Relaxed surfaces of MnNiAs (P-62m)

Miller indices refer to the conventional cell with roughly a = 6.1 Å, c = 3.7 Å. A slab's termination, or an adsorbate's site, needn't be the most stable one. Unless it was free, the lattice is the bulk crystal's, which may come from another functional.

A (11-21) slab (24 As, 24 Mn and 24 Ni atoms), relaxed in RPBE with the first 36 atoms held:
72
Lattice="9.7552 0 0 0 10.7396 0 0 0 22.675" pbc="T T F"
As 7.411 1.776 9.537
As 2.534 3.593 9.537
As 2.534 7.146 9.537
As 7.411 8.963 9.537
Mn 0.271 2.224 9.749
Mn 5.149 3.146 9.749
Mn 5.149 7.594 9.749
Mn 0.271 8.515 9.749
Ni 3.028 1.351 10.132
Ni 7.905 4.019 10.132
Ni 7.905 6.721 10.132
Ni 3.028 9.389 10.132
Mn 5.606 0 10.301
Mn 0.729 5.37 10.301
As 1.094 0 10.741
Ni 8.407 0 10.737
Ni 3.53 5.37 10.737
As 5.972 5.37 10.741
As 4.523 1.776 11.934
As 9.4 3.593 11.934
As 9.4 7.146 11.934
As 4.523 8.963 11.934
Mn 7.138 2.224 12.146
Mn 2.26 3.146 12.146
Mn 2.26 7.594 12.146
Mn 7.138 8.515 12.146
Ni 0.139 1.351 12.529
Ni 5.016 4.019 12.529
Ni 5.016 6.721 12.529
Ni 0.139 9.389 12.529
Mn 2.718 0 12.698
Mn 7.595 5.37 12.698
Ni 5.519 0 13.134
As 7.961 0 13.138
Ni 0.641 5.37 13.134
As 3.083 5.37 13.138
As 0.459 1.882 7.074
As 5.336 3.488 7.074
As 5.336 7.251 7.074
As 0.459 8.858 7.074
Mn 3.019 2.297 7.435
Mn 7.897 3.073 7.435
Mn 7.897 7.667 7.435
Mn 3.019 8.442 7.435
Mn 8.481 0 7.857
Ni 5.795 1.304 7.935
Ni 0.917 4.066 7.935
Mn 3.603 5.37 7.857
Ni 0.917 6.673 7.935
Ni 5.795 9.436 7.935
As 3.852 0 8.108
As 8.73 5.37 8.108
Ni 1.428 0 8.267
Ni 6.306 5.37 8.267
As 1.648 1.818 14.543
Mn 4.299 2.207 14.541
Mn 9.176 3.162 14.541
As 6.526 3.552 14.543
As 6.526 7.187 14.543
Mn 9.176 7.577 14.541
Mn 4.299 8.532 14.541
As 1.648 8.922 14.543
Ni 7.053 1.311 14.832
Ni 2.175 4.058 14.832
Ni 2.175 6.681 14.832
Ni 7.053 9.428 14.832
Mn 9.656 0 15.007
Mn 4.779 5.37 15.007
Ni 2.983 0 15.185
Ni 7.86 5.37 15.185
As 5.257 0 15.692
As 0.38 5.37 15.692

A (11-21) slab (24 As, 24 Mn and 24 Ni atoms), relaxed in RPBE with the first 36 atoms held:
72
Lattice="9.7552 0 0 0 10.7396 0 0 0 22.675" pbc="T T F"
As 0.459 1.882 5.824
As 5.336 3.488 5.824
As 5.336 7.251 5.824
As 0.459 8.858 5.824
Mn 3.019 2.297 6.185
Mn 7.897 3.073 6.185
Mn 7.897 7.667 6.185
Mn 3.019 8.442 6.185
Mn 8.481 0 6.607
Mn 3.603 5.37 6.607
Ni 5.795 1.304 6.685
Ni 0.917 4.066 6.685
Ni 0.917 6.673 6.685
Ni 5.795 9.436 6.685
As 3.852 0 6.858
As 8.73 5.37 6.858
Ni 1.428 0 7.017
Ni 6.306 5.37 7.017
As 7.411 1.776 8.287
As 2.534 3.593 8.287
As 2.534 7.146 8.287
As 7.411 8.963 8.287
Mn 0.271 2.224 8.499
Mn 5.149 3.146 8.499
Mn 5.149 7.594 8.499
Mn 0.271 8.515 8.499
Ni 3.028 1.351 8.882
Ni 7.905 4.019 8.882
Ni 7.905 6.721 8.882
Ni 3.028 9.389 8.882
Mn 5.606 0 9.051
Mn 0.729 5.37 9.051
As 1.094 0 9.491
Ni 8.407 0 9.487
Ni 3.53 5.37 9.487
As 5.972 5.37 9.491
As 4.546 1.795 10.664
As 9.424 3.574 10.664
As 9.424 7.165 10.664
As 4.546 8.944 10.664
Mn 7.146 2.297 10.928
Mn 2.268 3.073 10.928
Mn 2.268 7.667 10.928
Mn 7.146 8.442 10.928
Ni 0.227 1.352 11.335
Ni 5.105 4.017 11.335
Ni 5.105 6.722 11.335
Ni 0.227 9.387 11.335
Mn 2.699 0 11.412
Mn 7.577 5.37 11.412
As 7.951 0 11.808
As 3.073 5.37 11.808
Ni 5.378 0 11.968
Ni 0.501 5.37 11.968
As 1.701 1.806 13.345
Mn 4.354 2.229 13.305
Mn 9.231 3.141 13.305
As 6.578 3.564 13.345
As 6.578 7.176 13.345
Mn 9.231 7.599 13.305
Mn 4.354 8.51 13.305
As 1.701 8.934 13.345
Ni 7.084 1.303 13.532
Ni 2.206 4.067 13.532
Ni 2.206 6.672 13.532
Ni 7.084 9.437 13.532
Mn 9.647 0 13.732
Mn 4.77 5.37 13.732
Ni 3.122 0 13.859
Ni 7.999 5.37 13.859
As 5.357 0 14.528
As 0.48 5.37 14.528

A (11-21) slab with H added as an adsorbate (24 As, 1 H, 24 Mn and 24 Ni atoms, net moment 0.2 μB), relaxed in RPBE with the first 36 atoms held:
73
Lattice="9.7552 0 0 0 10.7396 0 0 0 22.675" pbc="T T F"
As 5.257 0 5.733
As 0.38 5.37 5.733
Ni 2.983 0 6.24
Ni 7.86 5.37 6.24
Mn 9.656 0 6.418
Mn 4.779 5.37 6.418
Ni 7.053 1.311 6.593
Ni 2.175 4.058 6.593
Ni 2.175 6.681 6.593
Ni 7.053 9.428 6.593
As 1.648 1.818 6.882
Mn 4.299 2.207 6.884
Mn 9.176 3.162 6.884
As 6.526 3.552 6.882
As 6.526 7.187 6.882
Mn 9.176 7.577 6.884
Mn 4.299 8.532 6.884
As 1.648 8.922 6.882
Ni 5.519 0 8.291
As 7.961 0 8.287
Ni 0.641 5.37 8.291
As 3.083 5.37 8.287
Mn 2.718 0 8.727
Mn 7.595 5.37 8.727
Ni 0.139 1.351 8.896
Ni 5.016 4.019 8.896
Ni 5.016 6.721 8.896
Ni 0.139 9.389 8.896
Mn 7.138 2.224 9.279
Mn 2.26 3.146 9.279
Mn 2.26 7.594 9.279
Mn 7.138 8.515 9.279
As 4.523 1.776 9.491
As 9.4 3.593 9.491
As 9.4 7.146 9.491
As 4.523 8.963 9.491
As 1.08 0 10.719
Ni 8.397 0 10.663
Ni 3.537 5.37 10.651
As 5.967 5.37 10.744
Mn 5.532 0 11.129
Mn 0.676 5.37 11.113
Ni 3.036 1.309 11.291
Ni 7.948 4.072 11.321
Ni 7.948 6.667 11.321
Ni 3.036 9.43 11.291
Mn 0.245 2.193 11.699
Mn 5.146 3.154 11.724
Mn 5.146 7.586 11.724
Mn 0.246 8.547 11.699
As 7.389 1.781 11.805
As 2.541 3.596 11.813
As 2.541 7.144 11.813
As 7.389 8.958 11.805
Ni 1.419 0 13.181
Ni 6.337 5.37 13.208
As 3.873 0 13.274
As 8.765 5.37 13.351
Ni 0.965 4.068 13.46
Mn 3.59 5.37 13.548
Ni 0.965 6.671 13.46
Mn 8.469 0 13.569
Ni 5.899 1.274 13.574
Ni 5.899 9.465 13.574
Mn 3.033 2.297 13.937
Mn 3.034 8.443 13.937
Mn 7.929 3.062 13.953
Mn 7.929 7.678 13.953
As 5.342 3.481 14.344
As 5.342 7.259 14.344
H 6.678 0 14.367
As 0.483 1.89 14.351
As 0.483 8.849 14.351

A (11-21) slab with H added as an adsorbate (24 As, 1 H, 24 Mn and 24 Ni atoms, net moment 1 μB), relaxed in RPBE with the first 36 atoms held:
73
Lattice="9.7552 0 0 0 10.7396 0 0 0 22.675" pbc="T T F"
As 0.459 1.882 5.824
As 5.336 3.488 5.824
As 5.336 7.251 5.824
As 0.459 8.858 5.824
Mn 3.019 2.297 6.185
Mn 7.897 3.073 6.185
Mn 7.897 7.667 6.185
Mn 3.019 8.442 6.185
Mn 8.481 0 6.607
Mn 3.603 5.37 6.607
Ni 5.795 1.304 6.685
Ni 0.917 4.066 6.685
Ni 0.917 6.673 6.685
Ni 5.795 9.436 6.685
As 3.852 0 6.858
As 8.73 5.37 6.858
Ni 1.428 0 7.017
Ni 6.306 5.37 7.017
As 7.411 1.776 8.287
As 2.534 3.593 8.287
As 2.534 7.146 8.287
As 7.411 8.963 8.287
Mn 0.271 2.224 8.499
Mn 5.149 3.146 8.499
Mn 5.149 7.594 8.499
Mn 0.271 8.515 8.499
Ni 3.028 1.351 8.882
Ni 7.905 4.019 8.882
Ni 7.905 6.721 8.882
Ni 3.028 9.389 8.882
Mn 5.606 0 9.051
Mn 0.729 5.37 9.051
As 1.094 0 9.491
Ni 8.407 0 9.487
Ni 3.53 5.37 9.487
As 5.972 5.37 9.491
As 4.552 1.78 10.669
As 9.418 3.58 10.664
As 9.407 7.17 10.677
As 4.547 8.937 10.657
Mn 7.151 2.284 10.93
Mn 2.262 3.058 10.924
Mn 2.27 7.641 10.902
Mn 7.149 8.461 10.945
Ni 0.222 1.355 11.345
Ni 5.097 4.009 11.329
Ni 5.077 6.713 11.319
Ni 0.247 9.38 11.305
Mn 7.562 5.375 11.409
Mn 2.723 10.733 11.422
As 7.984 0.004 11.824
As 3.049 5.344 11.806
Ni 5.483 10.707 11.901
Ni 0.454 5.381 11.992
Mn 4.297 2.208 13.278
Mn 9.18 3.162 13.295
As 6.531 7.185 13.311
Mn 4.362 8.541 13.281
As 1.737 8.902 13.279
As 1.642 1.799 13.356
As 6.527 3.587 13.352
Mn 9.218 7.648 13.392
Ni 7.032 1.338 13.501
Ni 2.144 4.057 13.529
Ni 2.188 6.649 13.526
Ni 7.152 9.445 13.646
Mn 4.728 5.386 13.734
Mn 9.671 10.662 13.726
Ni 7.971 5.39 13.84
Ni 3.014 0.003 13.913
As 5.28 0.001 14.437
H 8.572 9.301 14.443
As 0.448 5.389 14.546
